Relaxed structures: amorphous SiO2/HfO2 with an oxide layer of 75% Na and 25% Zr

Each slab has the added oxide between SiO2 below and HfO2 above. Learned potentials melted, quenched and relaxed it. DFT then relaxed only its middle, for up to 12 steps.

A slab (Hf24Na6O103Si24Zr2), relaxed in r2SCAN:
159
Lattice="10.5 0 0 0 10.5 0 0 0 28" pbc="T T F"
O 6.88 1.986 5.334
O 9.453 3.037 5.324
O 0.9 5.006 5.427
O 8.8 5.603 5.548
O 7.811 8.13 5.569
O 8.746 0.333 5.707
O 3.539 5.602 5.725
O 6.226 5.941 5.827
Si 8.409 1.913 5.91
Si 9.922 4.499 5.944
O 1.839 7.519 5.938
O 4.389 0.881 5.986
O 4.967 3.49 6.033
Si 2.026 5.938 6.191
Si 7.684 6.596 6.17
O 2.057 10.131 6.238
Si 5.539 1.998 6.257
Si 4.941 5.082 6.344
O 10.185 8.838 6.256
Si 8.664 9.329 6.317
Si 1.22 8.806 6.681
Si 3.386 0.126 7.028
O 8.416 2.32 7.481
O 10.035 4.465 7.573
O 3.985 9.291 7.714
O 5.978 1.661 7.803
O 1.813 5.718 7.792
O 7.998 6.759 7.785
O 8.048 9.364 7.837
O 4.933 5.23 7.947
O 3.024 1.074 8.271
O 1.264 8.725 8.302
O 1.68 3.224 8.37
Si 0.859 4.606 8.487
O 5.887 7.891 8.496
Si 7.259 2.281 8.596
Si 7.469 8.053 8.637
Si 4.512 8.521 9.015
O 6.657 3.719 9.144
Si 2.655 2.302 9.232
Si 5.154 4.305 9.261
O 4.04 3.129 9.55
O 3.594 7.261 9.457
O 7.751 1.556 9.904
Si 1.145 8.847 9.918
O 0.367 4.892 9.979
O 7.972 8.123 10.15
O 0.363 10.238 10.166
O 4.809 9.484 10.298
O 0.583 7.428 10.482
O 1.856 1.853 10.567
O 5.004 5.296 10.561
Si 3.833 6.385 10.81
O 2.418 9.073 10.957
Si 0.846 5.947 11.096
Si 0.672 0.915 11.267
O 2.458 5.7 11.279
Si 8.119 1.378 11.491
O 9.739 1.636 11.561
Si 8.136 8.807 11.63
Si 3.921 9.067 11.614
O 7.526 10.352 11.667
Na 5.338 1.154 11.999
O 4.257 7.471 11.956
O 9.615 9.004 12.204
O 7.293 2.375 12.455
O 0.088 5.63 12.461
Na 8.023 5.512 12.616
O 1.342 0.496 12.658
O 7.492 7.834 12.749
Na 1.296 8.533 12.95
O 4.203 9.96 12.859
Na 5.575 7.248 13.898
O 4.832 1.819 14.198
Si 0.113 5.877 14.168
Hf 8.952 8.837 14.232
Si 1.142 0.386 14.324
O 0.02 7.46 14.289
Na 2.954 3.47 14.378
O 6.53 4.972 14.393
Zr 6.452 2.959 14.483
O 10.115 10.435 14.481
O 9.217 5.185 14.629
O 2.199 9.7 14.731
O 1.403 5.147 14.782
O 7.312 9.77 14.788
O 1.623 1.793 14.933
Na 10.027 2.93 14.883
Hf 4.207 10.432 14.986
O 7.97 2.21 15.405
O 4.906 8.715 15.441
O 8.329 7.614 15.815
Hf 7.659 5.726 16.013
Zr 6.762 8.908 16.515
O 5.936 3.286 16.61
O 1.645 7.195 16.588
O 5.665 0.341 16.67
O 3.123 3.599 16.662
O 3.175 0.242 16.765
O 0.52 3.506 16.802
O 6.133 6.868 16.802
O 0.632 0.251 16.859
Hf 1.804 5.271 16.978
Hf 1.922 1.955 17.139
Hf 7.22 1.639 17.214
Hf 1.845 9.011 17.175
O 8.494 4.813 17.486
O 8.176 10.225 17.451
O 3.531 5.598 18
Hf 4.649 3.683 18.199
O 3.468 8.754 18.32
Hf 4.515 0.145 18.404
Hf 9.892 0.215 18.409
O 8.759 2.034 18.376
Hf 9.869 3.765 18.416
Hf 4.86 7.04 18.411
O 3.454 1.947 18.552
O 0.805 5.2 18.739
O 5.954 8.925 18.657
O 5.956 1.841 18.825
O 0.721 1.891 18.838
O 0.639 9.078 18.769
O 5.849 5.29 18.893
O 4.768 0.136 20.484
O 10.017 0.134 20.48
O 4.767 3.634 20.484
O 10.016 3.629 20.476
O 4.767 7.134 20.483
O 10.015 7.132 20.476
O 2.048 0.133 20.675
O 7.297 0.138 20.678
O 2.047 3.635 20.671
O 7.296 3.636 20.678
O 2.046 7.133 20.676
O 7.296 7.137 20.683
Hf 0.932 1.883 20.957
Hf 6.182 1.887 20.967
Hf 0.934 5.382 20.958
Hf 6.184 5.386 20.968
Hf 0.934 8.883 20.96
Hf 6.185 8.888 20.966
Hf 3.52 0.133 22.067
Hf 8.771 0.136 22.067
Hf 3.518 3.633 22.067
Hf 8.772 3.634 22.065
Hf 3.521 7.133 22.068
Hf 8.774 7.134 22.068
O 4.818 1.884 22.444
O 10.07 1.884 22.436
O 4.818 5.385 22.442
O 10.07 5.382 22.433
O 4.818 8.883 22.439
O 10.07 8.879 22.436
O 2.375 1.886 22.483
O 7.626 1.887 22.492
O 2.375 5.383 22.488
O 7.628 5.385 22.494
O 2.376 8.884 22.489
O 7.628 8.89 22.493

A slab (Hf24Na6O103Si24Zr2), relaxed in r2SCAN:
159
Lattice="10.5 0 0 0 10.5 0 0 0 29" pbc="T T F"
O 8.882 0.385 5.221
O 0.942 1.291 5.315
O 3.593 0.827 5.449
O 0.524 9.231 5.444
O 6.196 0.616 5.534
O 0.556 6.672 5.676
Si 10.387 0.167 5.801
O 7.774 2.646 6.014
O 2.601 3.229 5.957
Si 7.65 1.052 6.067
Si 2.325 1.642 6.058
O 9.667 4.363 6.173
O 2.803 8.039 6.18
Si 1.197 8.036 6.297
Si 4.857 0.524 6.432
O 7.023 5.058 6.437
O 5.389 7.23 6.364
Si 0.125 5.529 6.742
Si 8.195 3.984 6.793
O 4.294 5.002 6.768
Si 5.708 5.776 7.025
Si 4.173 8.086 7.041
O 4.696 9.592 7.133
Si 2.924 4.26 7.172
O 10.269 0.291 7.412
O 1.544 5.079 7.402
O 7.701 0.554 7.619
O 2.305 1.253 7.661
O 4.858 1.587 7.69
O 9.619 6.216 7.836
O 0.794 8.129 7.894
O 8.791 8.791 8.316
Si 8.999 10.402 8.322
O 8.339 3.732 8.39
O 3.883 7.493 8.535
Si 3.509 1.893 8.567
O 3.242 3.494 8.577
O 5.988 5.991 8.613
Si 9.894 7.629 8.572
Si 4.961 6.873 9.576
O 9.352 0.422 9.788
Si 7.745 3.867 9.932
O 3.781 1.308 10.024
O 10.092 7.249 10.13
O 6.154 3.929 10.261
O 5.503 8.187 10.349
O 8.502 5.134 10.634
O 8.148 2.473 10.675
O 4.372 5.823 10.658
O 7.032 10.319 10.764
Si 8.265 0.869 10.902
Si 8.987 6.613 11.149
O 7.826 7.714 11.147
Si 5 4.443 11.296
Si 6.66 8.81 11.285
O 3.777 3.42 11.517
Si 3.507 1.77 11.593
O 2.035 1.356 11.948
Na 0.203 2.479 11.854
O 8.977 0.747 12.319
O 4.636 1.189 12.638
O 9.599 6.466 12.62
O 5.65 4.781 12.746
O 6.308 8.962 12.845
Na 1.516 9.87 12.789
Na 1.955 5.484 13.106
O 1.263 7.675 13.527
O 4.832 7.033 13.813
Si 10.207 7.479 13.82
O 9.385 8.903 13.88
O 1.343 3.394 13.984
Zr 8.921 0.323 14.231
Si 5.118 5.445 14.159
Si 5.662 8.367 14.22
O 0.459 0.751 14.511
O 9.243 2.531 14.477
Hf 4.999 0.897 14.569
O 3.642 4.925 14.579
Si 0.318 2.429 14.767
O 4.543 9.393 14.754
O 7.029 0.279 14.948
Na 8.405 4.586 15.04
O 9.928 6.556 15.148
Na 2.874 7.817 15.134
O 3.044 1.077 15.241
O 6.296 5.455 15.244
O 4.977 2.728 15.261
O 6.748 8.118 15.408
Hf 3.025 3.173 15.486
O 0.934 2.458 16.263
O 0.598 9.069 16.298
Hf 1.47 0.326 16.371
O 2.139 6.539 16.914
Hf 0.224 7.133 16.912
Hf 7.194 9.748 16.852
Zr 6.676 6.515 17.018
O 5.655 0.515 17.24
O 8.755 0.529 17.161
O 8.493 7.989 17.341
O 3.113 3.147 17.439
O 7.661 4.782 17.374
Na 5.842 3.066 17.475
O 2.828 9.744 17.474
O 4.917 5.865 17.656
O 5.83 8.438 17.806
O 10.177 5.636 18.114
O 1.023 0.891 18.305
Hf 4.574 9.877 18.422
Hf 3.251 6.279 18.49
O 0.523 7.938 18.898
Hf 9.186 1.237 19.03
Hf 2.014 2.697 19.014
Hf 8.809 4.571 18.986
O 10.365 2.986 19.108
O 3.368 8.167 19.317
Hf 8.981 8.309 19.263
Hf 1.571 9.615 19.285
O 3.351 1.002 19.351
O 7.675 2.726 19.407
O 7.57 9.843 19.363
O 2.892 4.586 19.491
O 7.746 6.445 19.504
O 10.11 10.029 19.684
O 5.069 9.856 20.536
O 5.069 6.31 20.56
O 5.064 2.869 20.654
O 8.528 1.078 21.127
O 8.506 4.583 21.102
Hf 4.126 1.161 21.247
O 2.56 2.725 21.161
Hf 4.069 4.611 21.236
O 8.455 8.138 21.2
O 2.511 9.762 21.171
O 2.719 6.404 21.294
Hf 4.106 8.016 21.282
Hf 7.012 2.839 21.486
Hf 7.011 6.342 21.485
Hf 7.012 9.84 21.489
O 6.121 1.089 22.111
O 0.097 2.83 22.142
O 6.123 4.59 22.104
O 0.096 6.335 22.145
O 6.121 8.09 22.112
O 0.096 9.834 22.154
Hf 9.535 4.588 22.845
Hf 9.533 1.088 22.858
Hf 9.534 8.088 22.854
O 3.174 1.086 23.031
O 3.176 4.59 23.03
O 3.178 8.088 23.042
Hf 1.847 2.835 23.078
Hf 1.848 6.336 23.08
Hf 1.848 9.834 23.084
O 8.319 2.837 23.205
O 8.317 6.332 23.201
O 8.317 9.834 23.211
O 0.808 1.088 23.927
O 0.808 4.583 23.918
O 0.807 8.082 23.925

A slab (Hf24Na6O103Si24Zr2), relaxed in r2SCAN:
159
Lattice="10.5 0 0 0 10.5 0 0 0 28" pbc="T T F"
O 8.595 2.858 5.065
O 0.786 3.398 5.241
O 10.207 0.818 5.329
O 5.875 2.416 5.386
O 2.65 5.409 5.403
O 3.262 2.797 5.54
O 3.583 8.041 5.613
O 1.741 9.798 5.605
Si 10.053 2.413 5.667
O 4.184 0.282 5.825
Si 2.167 3.931 5.944
Si 7.246 3.088 5.966
O 9.866 8.601 6.023
Si 4.482 1.883 6.07
Si 0.245 10.005 6.139
O 7.181 4.684 6.248
O 5.073 6.066 6.177
Si 3.532 6.531 6.217
O 7.477 7.368 6.215
Si 3.209 9.513 6.2
Si 6.567 6.095 6.751
Si 8.673 8.107 7.047
O 10.048 2.59 7.277
O 7.49 2.323 7.375
O 2.063 4.099 7.579
O 4.572 2.184 7.659
O 2.935 6.519 7.737
O 0.291 10.341 7.729
O 3.147 9.309 7.803
O 8.343 9.506 7.842
Si 8.811 2.454 8.297
O 8.938 7.068 8.316
O 6.499 6.269 8.373
Si 2.335 5.307 8.649
Si 9.527 10.202 8.739
Na 1.081 8.061 9.044
O 5.23 10.405 9.01
Si 4.754 1.497 9.084
O 8.986 1.161 9.244
O 8.721 3.743 9.211
Si 3.653 9.962 9.184
Si 7.721 6.755 9.373
O 1.163 5.919 9.497
O 3.224 1.02 9.582
O 3.384 4.653 9.81
O 5.658 2.378 10.037
O 10.007 9.376 9.982
O 6.991 7.978 10.174
O 3.121 8.911 10.259
O 8.375 5.836 10.531
Si 8.796 4.253 10.751
Si 3.766 5.12 11.313
O 3.974 6.723 11.32
Si 6.056 2.967 11.481
O 7.531 3.57 11.53
O 10.117 3.975 11.548
Na 9.542 0.3 11.567
Na 0.405 6.102 11.584
Si 6.589 8.214 11.711
Si 3.641 8.263 11.652
Na 1.386 2.565 11.79
O 5.031 4.206 11.788
O 5.103 8.942 11.969
O 7.643 9.266 12.394
O 6.066 1.823 12.613
O 2.684 4.909 12.571
O 6.572 6.886 12.598
O 2.434 8.51 12.697
O 1.07 0.439 12.843
O 10.244 8.707 13.084
Si 1.218 9.448 13.358
Si 8.738 9.018 13.675
Si 3.267 5.063 14.142
Zr 6.36 0.547 14.165
O 4.457 6.123 14.241
O 8.543 0.016 14.255
Na 6.321 3.809 14.287
O 3.884 3.57 14.454
Zr 6.273 7.081 14.556
O 8.242 7.833 14.602
O 4.425 1.004 14.671
Na 10.366 1.281 14.697
O 1.446 9.257 14.989
Si 3.515 2.184 15.227
O 2.109 5.406 15.226
O 6.048 9.136 15.178
O 1.924 1.909 15.369
O 7.035 1.9 15.373
O 7.093 5.556 15.439
O 3.724 2.488 16.865
O 0.186 7.22 16.938
Hf 1.297 9.065 16.898
O 0.236 0.43 17.006
O 5.515 7.129 16.961
O 8.352 3.752 17.051
Hf 1.575 5.698 17.103
Hf 6.53 9.081 17.132
O 5.585 0.414 17.184
O 0.783 3.769 17.258
O 5.852 3.785 17.256
Hf 1.734 1.894 17.429
Hf 7.021 2.062 17.358
Hf 7.047 5.446 17.396
O 2.638 7.628 17.566
O 8.007 10.405 17.559
O 2.651 10.393 17.677
O 7.878 7.637 17.773
O 3.223 5.261 18.197
Hf 4.317 7.073 18.531
Hf 4.361 3.646 18.601
Hf 9.653 3.765 18.573
Hf 9.585 7.161 18.649
Hf 9.574 0.391 18.651
Hf 4.283 0.467 18.656
O 8.432 2.072 18.861
O 8.478 5.441 18.878
O 5.261 8.985 18.929
O 0.098 9.025 18.974
O 0.403 1.98 19.107
O 5.68 2.023 19.127
O 3.042 2.11 19.091
O 5.614 5.52 19.111
O 0.477 5.595 19.055
O 9.704 0.271 20.747
O 9.698 3.77 20.748
O 4.453 0.265 20.753
O 4.45 3.769 20.751
O 4.452 7.269 20.754
O 9.701 7.262 20.751
O 1.729 0.264 20.949
O 6.981 0.265 20.94
O 6.977 3.765 20.941
O 6.979 7.266 20.942
O 1.727 3.765 20.954
O 1.729 7.259 20.952
Hf 0.615 2.014 21.235
Hf 5.863 2.014 21.232
Hf 0.613 5.512 21.241
Hf 5.863 5.515 21.231
Hf 0.616 9.012 21.234
Hf 5.863 9.015 21.235
Hf 3.2 0.262 22.339
Hf 8.45 0.265 22.331
Hf 3.201 3.763 22.34
Hf 8.447 3.764 22.332
Hf 3.201 7.261 22.341
Hf 8.448 7.264 22.333
O 4.494 2.014 22.705
O 9.742 2.017 22.703
O 4.497 5.515 22.707
O 9.742 5.514 22.712
O 4.494 9.017 22.71
O 9.742 9.018 22.701
O 2.052 2.013 22.765
O 7.3 2.015 22.758
O 2.054 5.512 22.771
O 7.301 5.515 22.756
O 2.052 9.011 22.764
O 7.302 9.015 22.759

A slab (Hf24Na6O103Si24Zr2), relaxed in r2SCAN:
159
Lattice="10.5 0 0 0 10.5 0 0 0 28" pbc="T T F"
O 2.804 2.815 5.049
O 8.186 3.61 5.031
O 5.684 2.677 5.197
O 4.209 0.537 5.26
O 9.304 6.249 5.287
O 7.726 0.898 5.415
O 0.268 4.088 5.37
O 0.856 7.983 5.472
Si 4.201 2.12 5.622
Si 7.235 2.443 5.705
Si 9.264 4.665 5.704
O 8.827 8.846 5.713
O 6.186 9.282 5.693
O 3.549 8.567 5.78
Si 1.425 3.113 5.941
Si 9.853 7.605 6.023
Si 4.667 9.713 6.081
Si 7.643 9.903 6.106
O 0.707 1.694 6.335
Si 2.077 8.446 6.456
O 1.689 9.894 7.06
O 4.124 2.274 7.228
O 7.365 2.613 7.327
O 1.978 3.761 7.326
O 8.797 4.752 7.258
Si 0.971 0.713 7.618
O 10.065 7.369 7.65
O 2.145 7.383 7.688
O 4.688 10.034 7.67
O 7.71 10.076 7.717
Na 4.464 6.416 7.999
O 6.097 7.783 7.994
Si 2.926 2.761 8.195
Si 7.881 3.848 8.245
Si 6.195 9.313 8.273
O 10.11 0.345 8.38
O 1.993 1.491 8.625
Si 0.854 7.152 8.653
O 6.802 4.764 9.022
O 8.807 2.856 9.238
O 3.528 3.591 9.402
O 0.907 5.807 9.562
Si 9.614 1.435 9.667
O 0.787 8.4 9.677
O 6.141 9.645 9.886
O 8.501 0.487 10.453
Si 6.563 5.444 10.522
Na 6.314 1.486 10.62
O 6.768 7.04 10.604
O 0.275 1.733 10.693
O 4.978 5.193 10.832
Na 2.417 1.171 10.92
Si 3.826 4.044 10.953
Si 6.35 8.53 11.072
Si 1.03 5.548 11.206
Si 0.989 8.554 11.273
O 7.607 4.675 11.446
O 2.387 9.391 11.442
O 2.413 4.702 11.462
O 4.39 2.697 11.605
O 10.275 4.744 11.833
O 4.927 8.457 11.841
Si 8.795 10.155 11.83
O 1.145 7.043 11.865
O 10.222 9.362 11.881
O 7.555 9.109 11.993
Si 3.708 9.343 12.453
O 4.164 0.391 12.569
Si 8.768 4.771 12.626
Na 0.32 2.477 12.833
O 6.321 1.981 12.906
O 8.728 0.705 13.053
Si 4.623 1.851 13.285
O 8.684 3.243 13.278
O 8.597 5.959 13.594
Si 7.783 1.925 13.652
O 3.183 2.636 13.665
O 3.16 8.72 13.793
O 3.632 5.364 14.74
O 4.922 1.445 14.916
Na 7.565 7.187 14.975
O 7.651 1.653 15.215
Zr 3.53 7.267 15.199
Na 2.932 0.125 15.273
Hf 2.668 3.65 15.304
O 5.346 8.066 15.39
O 1.008 4.702 15.53
O 1.418 1.938 15.735
O 1.897 8.183 16.088
Hf 6.198 1.257 16.498
O 7.172 9.909 16.82
O 3.838 3.571 16.99
O 9.467 6.772 17.05
O 9.353 3.204 17.118
O 6.488 3.273 17.14
O 4.563 10.254 17.146
Hf 0.043 4.948 17.218
O 6.742 6.564 17.18
O 4.153 6.69 17.214
Hf 0.305 1.689 17.34
Hf 5.762 8.493 17.322
O 10.043 10.203 17.256
Zr 0.437 8.269 17.425
Hf 5.518 4.963 17.605
O 1.313 6.299 18.082
O 1.213 3.517 18.154
O 1.999 1.152 18.341
O 7.152 1.3 18.498
Hf 8.385 10.157 18.604
Hf 8.057 3.143 18.694
Hf 8.18 6.675 18.728
O 1.966 8.733 18.732
Hf 3.026 3.026 18.755
Hf 2.999 6.922 18.811
Hf 3.367 10.268 18.761
O 7.161 8.472 18.883
O 6.908 4.911 19.065
O 9.464 4.978 19.133
O 9.581 1.5 19.184
O 4.096 4.941 19.177
O 9.65 8.372 19.186
O 4.474 8.46 19.159
O 4.346 1.527 19.254
O 3.169 6.712 20.849
O 3.163 3.206 20.85
O 8.414 3.215 20.853
O 8.417 6.711 20.855
O 3.167 10.218 20.853
O 8.418 10.211 20.854
O 0.442 3.212 21.049
O 5.692 3.21 21.047
O 0.444 6.71 21.043
O 5.696 10.212 21.044
O 5.694 6.712 21.051
O 0.444 10.211 21.051
Hf 4.577 1.46 21.337
Hf 9.83 1.461 21.337
Hf 4.581 4.961 21.333
Hf 9.828 4.961 21.338
Hf 4.582 8.463 21.335
Hf 9.83 8.46 21.338
Hf 1.915 3.21 22.437
Hf 7.163 3.21 22.437
Hf 1.916 6.709 22.432
Hf 7.167 6.71 22.441
Hf 1.916 10.211 22.439
Hf 7.165 10.211 22.437
O 3.209 1.462 22.813
O 8.457 1.463 22.808
O 3.21 4.96 22.803
O 8.46 4.963 22.813
O 3.21 8.463 22.805
O 8.46 8.461 22.811
O 0.767 1.462 22.865
O 6.016 1.46 22.864
O 0.769 4.964 22.863
O 6.018 4.961 22.862
O 0.769 8.458 22.864
O 6.019 8.464 22.865

A slab (Hf24Na6O103Si24Zr2), relaxed in r2SCAN:
159
Lattice="10.5 0 0 0 10.5 0 0 0 28" pbc="T T F"
O 7.322 1.73 5.201
O 6.641 9.567 5.281
O 9.236 10.458 5.309
O 0.609 8.67 5.426
O 7.77 4.581 5.519
O 7.495 7.1 5.467
O 1.306 0.767 5.669
O 10.034 6.24 5.732
Si 7.697 0.242 5.753
O 2.22 6.694 5.926
O 4.83 7.526 5.868
Si 6.352 8.117 6.013
Si 0.179 10.134 5.964
O 3.028 2.708 6.14
Si 7.357 3.101 6.107
Si 8.454 5.959 6.109
O 4.219 4.967 6.229
Si 0.727 7.261 6.226
Si 3.73 6.478 6.493
O 5.844 3.1 6.725
Si 1.938 1.7 6.841
Si 4.263 3.494 6.896
O 8.655 2.882 7.036
O 7.672 0.173 7.387
O 0.671 2.4 7.642
O 6.643 8.289 7.595
O 0.143 10.117 7.594
O 8.443 6.073 7.742
O 0.541 7.594 7.827
O 2.887 0.908 7.928
O 3.634 6.554 8.09
Si 9.725 2.888 8.223
Si 7.491 9.409 8.396
O 3.903 3.24 8.488
Si 0.024 8.908 8.675
O 8.909 8.76 8.822
O 10.012 4.357 8.858
Si 9.062 5.578 9.195
Si 3.436 1.733 9.275
O 9.236 2.24 9.678
O 6.823 10.003 9.683
O 4.324 0.475 9.793
Si 3.198 6.036 9.767
Na 5.586 4.157 9.864
Na 5.268 8.141 9.912
O 1.949 2.049 10.019
O 7.957 4.731 10.105
O 9.909 6.626 10.122
O 0.638 9.078 10.116
O 2.386 4.66 10.261
O 2.087 7.09 10.406
O 4.603 6.067 10.48
O 6.854 2.418 10.561
Si 8.253 3.169 10.699
Si 0.592 7.543 10.81
O 4.083 2.671 10.863
Zr 5.847 0.634 11.037
Na 0.395 0.795 10.967
Si 2.554 3.222 11.022
O 6.024 9.163 11.808
O 8.911 3.326 12.193
O 0.1 7.934 12.276
O 1.917 2.935 12.496
O 4.153 10.46 12.794
O 6.66 1.232 12.882
Na 4.939 5.282 13.023
Si 5.098 9.144 13.101
O 4.337 7.686 13.168
O 1.239 10.24 13.19
Zr 2.812 1.287 13.511
O 4.426 2.714 13.526
Si 0.659 8.759 13.608
Na 8.662 0.131 13.724
Si 5.959 2.364 13.797
Si 8.553 3.58 13.836
O 6.886 3.715 13.79
O 1.731 7.609 14.058
Si 3.294 7.471 14.443
O 6.085 9.441 14.386
O 9.008 2.218 14.626
O 9.178 4.878 14.576
Na 1.285 4.764 14.686
O 9.938 8.9 14.668
O 3.508 5.979 15.026
O 3.63 8.84 15.223
O 5.963 1.635 15.278
O 2.922 1.254 15.412
Si 6.339 0.07 15.485
O 7.848 10.45 16.044
O 7.991 7.146 16.547
O 2.62 3.776 16.642
Hf 9.134 2.001 16.709
O 7.838 3.631 16.651
O 10.416 3.622 16.678
Hf 9.015 5.332 16.709
O 10.485 6.953 16.651
Hf 9.337 8.728 16.652
O 10.265 0.209 16.778
O 5.097 3.737 16.821
O 5.373 10.371 16.79
O 5.268 7.051 16.863
Hf 3.811 2.123 16.974
Hf 3.844 5.438 17.128
Hf 4.025 8.751 17.146
O 2.717 7.268 17.304
O 2.716 9.978 17.849
O 7.702 1.73 18.215
Hf 1.212 3.634 18.248
Hf 6.524 3.618 18.231
Hf 6.678 7.124 18.242
Hf 1.031 0.262 18.339
O 2.344 1.93 18.34
Hf 1.08 6.92 18.339
O 7.84 8.961 18.281
Hf 6.642 0.063 18.427
O 7.684 5.372 18.363
O 2.375 5.279 18.612
O 0.085 8.809 18.608
O 5.156 1.837 18.681
O 10.328 1.973 18.741
O 10.31 5.318 18.697
O 5.164 5.356 18.784
O 5.266 8.846 18.832
O 1.053 0.11 20.427
O 6.302 0.11 20.416
O 1.051 3.608 20.423
O 6.3 3.613 20.416
O 1.053 7.114 20.422
O 6.301 7.109 20.414
O 3.774 0.113 20.609
O 9.027 0.111 20.616
O 3.77 3.611 20.608
O 9.025 3.612 20.616
O 3.775 7.111 20.616
O 9.023 7.114 20.611
Hf 4.89 1.863 20.895
Hf 10.142 1.862 20.908
Hf 4.888 5.36 20.898
Hf 10.138 5.364 20.901
Hf 4.891 8.863 20.896
Hf 10.143 8.861 20.907
Hf 2.309 0.11 22.008
Hf 7.554 0.109 22.002
Hf 2.304 3.609 22.006
Hf 7.551 3.611 22.002
Hf 2.304 7.111 22.007
Hf 7.551 7.11 22.001
O 1.01 1.862 22.384
O 3.454 1.861 22.425
O 6.258 1.864 22.369
O 8.699 1.861 22.429
O 1.006 5.365 22.374
O 3.449 5.357 22.426
O 6.254 5.362 22.373
O 8.697 5.364 22.425
O 1.012 8.86 22.382
O 3.455 8.864 22.425
O 6.259 8.862 22.37
O 8.7 8.859 22.429

A slab (Hf24Na6O103Si24Zr2), relaxed in r2SCAN:
159
Lattice="10.5 0 0 0 10.5 0 0 0 28" pbc="T T F"
O 2.17 0.05 5.143
O 9.89 1.242 5.102
O 4.675 0.869 5.168
O 7.197 1.579 5.345
O 4.207 8.718 5.505
O 5.341 3.475 5.623
Si 0.76 0.581 5.796
Si 3.661 10.243 5.773
Si 5.706 1.906 5.888
O 4.379 6.017 5.882
O 2.787 3.875 5.985
Si 8.631 1.666 6.096
Si 4.265 4.461 6.337
Si 4.683 7.5 6.495
O 0.191 9.733 6.502
O 1.183 1.843 6.721
O 8.65 3.185 6.685
O 0.354 4.46 6.653
O 6.298 7.531 6.757
Si 1.56 3.396 6.932
O 8.454 5.859 7.06
O 8.646 0.603 7.338
Si 9.352 4.511 7.288
O 3.704 10.429 7.398
O 5.608 1.663 7.505
Si 7.62 7.162 7.644
O 8.622 8.437 7.641
Si 9.533 9.768 7.645
O 3.813 7.754 7.851
O 4.452 4.374 7.962
Si 4.726 0.668 8.428
O 2.054 3.38 8.477
O 9.582 4.357 8.885
Si 3.172 4.404 9.04
O 2.405 5.852 8.973
O 10.404 9.888 9.036
O 6.947 6.848 9.129
Si 3.186 7.234 9.198
O 5.663 10.089 9.201
O 3.859 1.438 9.535
O 2.24 8.458 9.641
Si 1.041 9.439 10.108
O 4.398 6.87 10.213
O 3.63 4.172 10.547
Si 9.569 4.794 10.482
Si 6.023 6.89 10.469
O 9.408 6.456 10.605
O 1.778 0.275 10.743
Si 5.823 9.86 10.807
Si 3.291 0.86 10.936
Na 10.117 2.002 10.999
O 8.151 4.086 10.977
O 0.272 4.133 11.242
O 6.078 8.326 11.222
O 0.372 8.685 11.323
O 7.074 0.153 11.37
O 4.312 10.172 11.42
O 6.375 5.844 11.639
O 5.745 3.308 11.799
Si 9.79 7.528 11.79
Si 4.137 3.486 11.927
O 3.338 2.042 11.996
Si 6.995 4.35 12.08
O 8.548 8.531 12.176
O 9.346 0.636 12.539
Na 3.48 8.244 12.633
Si 8.144 10.115 12.556
O 0.103 6.747 12.902
Na 1.198 4.667 13.223
O 3.73 4.2 13.3
Na 0.62 10.165 13.48
O 7.507 4.214 13.579
Na 6.703 7.796 13.697
O 7.244 10.067 13.906
Na 8.378 2.176 14.204
O 8.453 6.613 14.302
O 1.87 8.238 14.272
O 4.739 8.922 14.779
O 5.414 1.609 14.905
Zr 10.345 7.146 14.913
O 9.654 9.104 15.005
O 2.485 2.11 15.101
Zr 4.201 3.135 15.089
O 10.055 1.174 15.363
O 0.664 5.391 15.375
Hf 7.689 5.307 15.506
O 5.751 4.53 15.581
Hf 5.951 10.364 15.553
Hf 3.048 8.449 15.755
Si 9.395 10.328 15.977
Hf 1.28 1.405 16.478
O 7.889 0.041 16.555
O 8.712 3.911 16.644
O 6.638 6.709 16.639
O 2.672 10.202 16.572
O 9.179 6.539 16.755
O 3.721 6.864 16.869
O 1.087 7.708 16.913
O 3.807 3.759 16.992
O 0.972 3.221 17.248
Hf 0.065 5.008 17.272
Hf 5.171 5.424 17.339
O 10.446 10.142 17.255
O 5.338 10.415 17.434
Si 0.43 8.762 18.016
O 6.612 2.082 18.286
O 1.935 1.371 18.376
Hf 7.953 6.963 18.426
O 1.614 5.308 18.541
Hf 3.495 10.468 18.546
Hf 7.357 0.257 18.643
Hf 2.673 3.326 18.602
Hf 8.016 3.375 18.573
O 6.78 5.117 18.56
O 7.169 8.734 18.637
Hf 2.723 7.028 18.685
O 9.697 8.246 18.894
O 1.731 8.943 18.924
O 9.032 1.604 18.977
O 9.377 5.133 19.014
O 4.149 1.805 19.129
O 4.068 5.322 19.067
O 4.149 8.567 19.079
O 2.947 3.432 20.682
O 8.198 3.426 20.678
O 2.94 6.941 20.686
O 8.192 6.936 20.679
O 2.938 10.439 20.683
O 8.188 10.436 20.676
O 0.225 3.433 20.87
O 5.475 3.434 20.87
O 0.218 6.936 20.877
O 5.467 6.937 20.88
O 0.216 10.437 20.877
O 5.466 10.435 20.878
Hf 4.354 1.686 21.165
Hf 9.604 1.685 21.162
Hf 4.358 5.183 21.166
Hf 9.609 5.181 21.161
Hf 4.351 8.687 21.171
Hf 9.603 8.687 21.163
Hf 1.691 3.434 22.264
Hf 6.942 3.431 22.261
Hf 1.689 6.936 22.268
Hf 6.942 6.934 22.264
Hf 1.687 10.437 22.267
Hf 6.939 10.434 22.263
O 2.982 1.686 22.639
O 8.232 1.681 22.636
O 2.986 5.185 22.635
O 8.237 5.18 22.629
O 2.981 8.691 22.643
O 8.232 8.686 22.634
O 0.54 1.689 22.692
O 5.792 1.687 22.691
O 0.545 5.183 22.69
O 5.798 5.182 22.691
O 0.54 8.686 22.69
O 5.792 8.685 22.693
